Relaxed structures: Pm-3n Nb3Au(111) on I4/mcm SrS2(100)

2 cells of Nb3Au(111) on 2 of SrS2(100), with [10-1] along [001]; the film is strained by +3.8% and −4.2% in the plane and +0.9% along its normal. The learned potential PET-MAD placed the film on the substrate, for up to three pairs of terminations. DFT then relaxed up to 6 Å on each side of the interface, with the rest of the substrate held and the rest of the film rigid, and the same atoms of each slab alone.

The interface (16 Au, 48 Nb, 48 S and 24 Sr atoms), relaxed in r2SCAN+rVV10:
136
Lattice="0 7.6353 0 -12.2057 0 0 0 0 43.2" pbc="T T F"
S -11.313 0 6.897
S -5.211 0 6.897
S -6.989 3.818 6.897
S -0.886 3.818 6.897
Sr -9.152 1.91 7.793
Sr -3.05 1.91 7.793
Sr -9.149 5.727 7.792
Sr -3.046 5.727 7.792
S -6.763 0 8.328
S -0.66 0 8.328
S -11.539 3.82 8.332
S -5.436 3.82 8.332
S -9.854 0.002 10.014
S -3.752 0.002 10.014
S -8.451 3.818 10.015
S -2.348 3.818 10.015
Sr -12.202 1.909 10.711
Sr -6.099 1.909 10.711
Sr -6.103 5.726 10.712
Sr 0 5.726 10.712
S -8.374 0.003 11.517
S -2.271 0.003 11.517
S -9.931 3.819 11.517
S -3.828 3.819 11.517
S -11.462 0 13.048
S -5.359 0 13.048
S -6.846 3.818 13.048
S -0.743 3.818 13.048
Sr -9.154 1.909 13.791
Sr -3.051 1.909 13.791
Sr -9.154 5.727 13.791
Sr -3.051 5.727 13.791
S -6.846 0 14.534
S -0.743 0 14.534
S -11.462 3.818 14.534
S -5.359 3.818 14.534
S -9.898 0 16.099
S -3.795 0 16.099
S -8.411 3.818 16.099
S -2.308 3.818 16.099
Sr -6.103 1.909 16.843
Sr 0 1.909 16.843
Sr -6.103 5.727 16.843
Sr 0 5.727 16.843
S -8.411 0 17.586
S -2.308 0 17.586
S -9.898 3.818 17.586
S -3.795 3.818 17.586
S -7.007 3.734 19.034
S -5.248 7.565 18.969
S -0.722 3.847 19.347
S -11.445 0.035 19.369
Sr -9.026 5.757 19.698
Sr -3.211 1.827 19.882
Sr -9.135 1.916 20.123
Sr -3.083 5.698 20.136
S -6.792 0.002 20.399
S -5.461 3.711 20.479
S -11.269 4.001 20.675
S -0.799 0.038 20.835
S -4.03 7.423 22.424
Sr -0.813 2.618 22.498
S -3.434 3.849 22.532
Sr -6.25 5.615 22.518
S -8.59 0.171 22.578
Sr -6.025 1.817 22.733
Sr -10.969 6.329 22.695
S -8.704 3.88 22.95
S -11.244 1.262 24.334
S -0.51 4.832 24.345
S -2.362 1.292 24.491
Nb -2.977 4.647 24.976
Nb -4.09 7.301 24.986
Nb -8.933 0.708 25.094
S -6.704 6.655 25.095
Nb -7.653 3.267 25.177
Nb -10.407 3.59 25.233
Nb -0.971 7.143 25.325
Au -4.94 2.699 25.936
Au -10.67 6.283 26.198
Nb -8.171 5.339 26.728
Nb -5.175 5.414 26.698
Nb -6.82 0.757 26.787
Nb -11.408 1.596 26.777
Nb -0.75 4.346 26.773
Nb -2.166 1.575 26.855
Au -2.669 6.389 27.451
Au -8.865 2.599 27.55
Nb -4.647 0.726 28.183
Nb -3.198 3.56 28.195
Nb -6.226 3.564 28.318
Nb -10.837 4.444 28.335
Nb -9.2 7.382 28.263
Nb -0.087 7.354 28.332
Au -6.637 6.398 29.006
Au -0.641 2.543 29.058
Nb -7.202 1.584 29.708
Nb -8.678 4.502 29.717
Nb -1.116 5.385 29.715
Nb -2.644 0.62 29.762
Nb -10.266 1.541 29.814
Nb -4.093 5.395 29.771
Au -4.65 2.55 30.533
Au -10.753 6.368 30.533
Nb -11.199 3.575 31.208
Nb -5.097 7.393 31.208
Nb -0.53 0.648 31.261
Nb -2.078 3.552 31.294
Nb -6.633 4.466 31.261
Nb -8.181 7.369 31.294
Au -8.659 2.545 32.04
Au -2.556 6.363 32.04
Nb -10.638 0.579 32.822
Nb -3.058 1.563 32.813
Nb -4.535 4.397 32.822
Nb -9.161 5.381 32.813
Nb -6.087 1.572 32.876
Nb -12.19 5.39 32.876
Au -0.435 2.545 33.364
Au -6.538 6.362 33.364
Nb -7.073 3.662 34.248
Nb -0.97 7.479 34.248
Nb -8.494 0.566 34.288
Nb -10.201 3.456 34.307
Nb -2.391 4.384 34.288
Nb -4.098 7.274 34.307
Au -4.523 2.532 35.105
Au -10.626 6.349 35.105
Nb -6.369 0.481 35.642
Nb -11.224 1.458 35.614
Nb -1.908 1.77 35.641
Nb -0.266 4.299 35.642
Nb -5.121 5.276 35.614
Nb -8.011 5.588 35.641
Au -8.518 2.521 36.31
Au -2.415 6.338 36.31

The strained slab of Pm-3n Nb3Au(111) alone (16 Au and 48 Nb atoms), relaxed in r2SCAN+rVV10:
64
Lattice="0 7.6353 0 -12.2057 0 0 0 0 24" pbc="T T F"
Nb -8.985 0.855 6.576
Nb -7.278 3.202 6.575
Nb -10.103 3.618 6.589
Nb -2.883 4.672 6.576
Nb -1.175 7.019 6.575
Nb -4 7.435 6.589
Au -4.638 2.534 7.025
Au -10.74 6.352 7.024
Nb -11.28 1.599 7.791
Nb -5.177 5.417 7.791
Nb -6.766 0.636 7.881
Nb -2.087 1.438 7.87
Nb -0.664 4.455 7.881
Nb -8.19 5.255 7.87
Au -8.755 2.527 8.845
Au -2.652 6.345 8.845
Nb -4.637 0.64 9.321
Nb -6.135 3.464 9.335
Nb -3.112 3.494 9.274
Nb -10.74 4.457 9.321
Nb -9.215 7.311 9.273
Nb -0.032 7.281 9.335
Au -0.541 2.509 10.13
Au -6.644 6.327 10.13
Nb -2.572 0.658 10.911
Nb -10.232 1.487 10.943
Nb -7.125 1.517 10.886
Nb -8.675 4.476 10.911
Nb -4.129 5.305 10.943
Nb -1.022 5.334 10.886
Au -4.608 2.508 11.649
Au -10.71 6.326 11.649
Nb -11.157 3.533 12.324
Nb -5.054 7.351 12.324
Nb -0.487 0.606 12.377
Nb -2.035 3.51 12.41
Nb -6.59 4.424 12.377
Nb -8.138 7.328 12.41
Au -8.616 2.504 13.156
Au -2.513 6.321 13.156
Nb -10.595 0.537 13.938
Nb -3.016 1.522 13.929
Nb -4.493 4.355 13.938
Nb -9.118 5.34 13.929
Nb -6.044 1.53 13.992
Nb -12.147 5.348 13.992
Au -0.392 2.503 14.48
Au -6.495 6.321 14.48
Nb -8.451 0.524 15.404
Nb -10.158 3.415 15.423
Nb -7.03 3.62 15.364
Nb -2.348 4.342 15.404
Nb -4.055 7.232 15.423
Nb -0.927 7.438 15.364
Au -4.48 2.49 16.221
Au -10.583 6.308 16.221
Nb -11.181 1.417 16.73
Nb -5.078 5.234 16.73
Nb -6.326 0.439 16.758
Nb -1.865 1.729 16.757
Nb -0.223 4.257 16.758
Nb -7.968 5.546 16.757
Au -8.475 2.479 17.426
Au -2.372 6.296 17.426

The interface (16 Au, 48 Nb, 48 S and 24 Sr atoms), relaxed in r2SCAN+rVV10:
136
Lattice="0 7.6353 0 -12.2057 0 0 0 0 43.2" pbc="T T F"
S -11.313 0 7.002
S -5.211 0 7.002
S -6.989 3.818 7.002
S -0.886 3.818 7.002
Sr -9.152 1.91 7.898
Sr -3.05 1.91 7.898
Sr -9.149 5.727 7.896
Sr -3.046 5.727 7.896
S -6.763 0 8.432
S -0.66 0 8.432
S -11.539 3.82 8.437
S -5.436 3.82 8.437
S -9.854 0.002 10.118
S -3.752 0.002 10.118
S -8.451 3.818 10.119
S -2.348 3.818 10.119
Sr -12.202 1.909 10.815
Sr -6.099 1.909 10.815
Sr -6.103 5.726 10.817
Sr 0 5.726 10.817
S -8.374 0.003 11.622
S -2.271 0.003 11.622
S -9.931 3.819 11.622
S -3.828 3.819 11.622
S -11.462 0 13.152
S -5.359 0 13.152
S -6.846 3.818 13.152
S -0.743 3.818 13.152
Sr -9.154 1.909 13.896
Sr -3.051 1.909 13.896
Sr -9.154 5.727 13.896
Sr -3.051 5.727 13.896
S -6.846 0 14.639
S -0.743 0 14.639
S -11.462 3.818 14.639
S -5.359 3.818 14.639
S -9.898 0 16.204
S -3.795 0 16.204
S -8.411 3.818 16.204
S -2.308 3.818 16.204
Sr -6.103 1.909 16.947
Sr 0 1.909 16.947
Sr -6.103 5.727 16.947
Sr 0 5.727 16.947
S -8.411 0 17.691
S -2.308 0 17.691
S -9.898 3.818 17.691
S -3.795 3.818 17.691
S -5.178 7.579 19.164
S -6.765 3.753 19.303
S -11.605 7.625 19.315
S -0.849 3.848 19.358
Sr -9.151 1.808 19.906
Sr -9.096 5.636 19.874
Sr -3.091 1.931 20.024
Sr -3.119 5.818 20.306
S -6.862 7.428 20.429
S -11.354 3.641 20.611
S -0.817 0.232 20.884
S -5.352 3.804 20.891
S -9.273 7.523 22.099
Sr -11.773 5.796 22.411
Sr -6.538 1.645 22.538
S -8.824 3.522 22.622
S -4.086 7.215 22.88
Sr -6.716 5.622 23.077
Sr -11.29 1.932 23.223
S -1.414 3.918 23.488
S -4.417 2.803 24.09
S -10.171 6.105 24.653
S -1.493 0.631 24.93
S -6.643 0.308 25.083
Au -8.318 2.652 25.234
Au -2.134 5.706 25.199
Nb -4.061 0.562 25.262
Nb -2.412 2.928 25.592
Nb -5.44 3.466 26.138
Nb -10.388 4.266 26.204
Nb -8.551 6.888 26.226
Nb -11.687 7.245 26.173
Au -5.874 6.049 26.636
Au -12.169 2.308 26.805
Nb -2.134 0.134 27.344
Nb -6.54 1.336 27.327
Nb -9.629 1.266 27.455
Nb -8.107 4.302 27.508
Nb -3.412 4.897 27.488
Nb -0.487 5.092 27.452
Au -3.972 2.108 28.106
Au -10.176 6.123 28.364
Nb 0 0.356 28.944
Nb -1.483 3.208 28.95
Nb -6.001 4.146 28.928
Nb -4.53 6.998 28.887
Nb -10.569 3.242 28.966
Nb -7.49 7.104 28.96
Au -8.01 2.235 29.675
Au -1.963 6.061 29.735
Nb -2.432 1.242 30.432
Nb -3.946 4.117 30.428
Nb -8.514 5.07 30.449
Nb -10.067 0.369 30.462
Nb -5.439 1.259 30.458
Nb -11.635 5.042 30.526
Au -12.102 2.241 31.219
Au -5.999 6.059 31.219
Nb -7.982 0.331 31.942
Nb -6.437 3.273 31.892
Nb -1.879 4.148 31.942
Nb -0.334 7.09 31.892
Nb -9.535 3.244 31.973
Nb -3.432 7.062 31.973
Au -3.906 2.239 32.72
Au -10.009 6.056 32.72
Nb -5.879 0.27 33.512
Nb -10.515 1.258 33.524
Nb -11.982 4.087 33.512
Nb -4.412 5.075 33.524
Nb -1.333 1.285 33.57
Nb -7.436 5.103 33.57
Au -7.879 2.243 34.01
Au -1.776 6.061 34.01
Nb -3.742 0.334 35.017
Nb -5.373 3.109 35.049
Nb -2.373 3.33 34.983
Nb -9.845 4.151 35.017
Nb -11.476 6.927 35.049
Nb -8.476 7.148 34.983
Au -11.977 2.245 35.84
Au -5.874 6.062 35.84
Nb -1.568 0.14 36.255
Nb -6.516 1.159 36.261
Nb -9.327 1.521 36.284
Nb -7.671 3.958 36.255
Nb -0.413 4.976 36.261
Nb -3.224 5.339 36.284

The strained slab of Pm-3n Nb3Au(111) alone (16 Au and 48 Nb atoms), relaxed in r2SCAN+rVV10:
64
Lattice="0 7.6353 0 -12.2057 0 0 0 0 24" pbc="T T F"
Au -8.191 2.024 6.564
Au -2.088 5.843 6.564
Nb -4.268 0.275 7.244
Nb -2.615 2.745 7.241
Nb -10.37 4.093 7.245
Nb -8.717 6.563 7.241
Nb -5.475 3.089 7.261
Nb -11.578 6.907 7.261
Au -12.204 2.015 7.763
Au -6.1 5.833 7.762
Nb -2.105 0.162 8.599
Nb -9.669 0.91 8.603
Nb -6.538 1.047 8.564
Nb -8.209 3.98 8.599
Nb -3.566 4.727 8.602
Nb -0.435 4.865 8.563
Au -4.08 2.01 9.506
Au -10.183 5.827 9.506
Nb -12.181 0.138 10.045
Nb -10.66 2.963 10.004
Nb -6.078 3.956 10.045
Nb -4.557 6.78 10.004
Nb -1.476 2.963 10.068
Nb -7.579 6.78 10.068
Au -8.082 1.995 10.838
Au -1.979 5.813 10.838
Nb -10.113 0.103 11.624
Nb -2.468 0.996 11.593
Nb -4.01 3.921 11.624
Nb -8.57 4.814 11.593
Nb -5.547 0.98 11.662
Nb -11.649 4.798 11.662
Au -12.148 1.99 12.362
Au -6.045 5.808 12.362
Nb -6.484 3.022 13.035
Nb -0.381 6.839 13.035
Nb -8.028 0.079 13.085
Nb -9.582 2.993 13.115
Nb -1.925 3.897 13.085
Nb -3.479 6.811 13.115
Au -3.952 1.987 13.863
Au -10.055 5.805 13.863
Nb -5.925 0.018 14.655
Nb -10.562 1.006 14.667
Nb -1.38 1.034 14.712
Nb -12.028 3.836 14.655
Nb -4.459 4.824 14.667
Nb -7.483 4.851 14.712
Au -7.926 1.992 15.153
Au -1.823 5.81 15.153
Nb -2.419 3.079 16.126
Nb -8.522 6.896 16.126
Nb -3.789 0.083 16.16
Nb -5.419 2.858 16.192
Nb -9.892 3.9 16.16
Nb -11.522 6.676 16.192
Au -12.024 1.993 16.982
Au -5.921 5.811 16.982
Nb -6.563 0.908 17.403
Nb -9.374 1.27 17.427
Nb -7.717 3.706 17.398
Nb -0.46 4.725 17.403
Nb -3.271 5.087 17.427
Nb -1.614 7.524 17.398
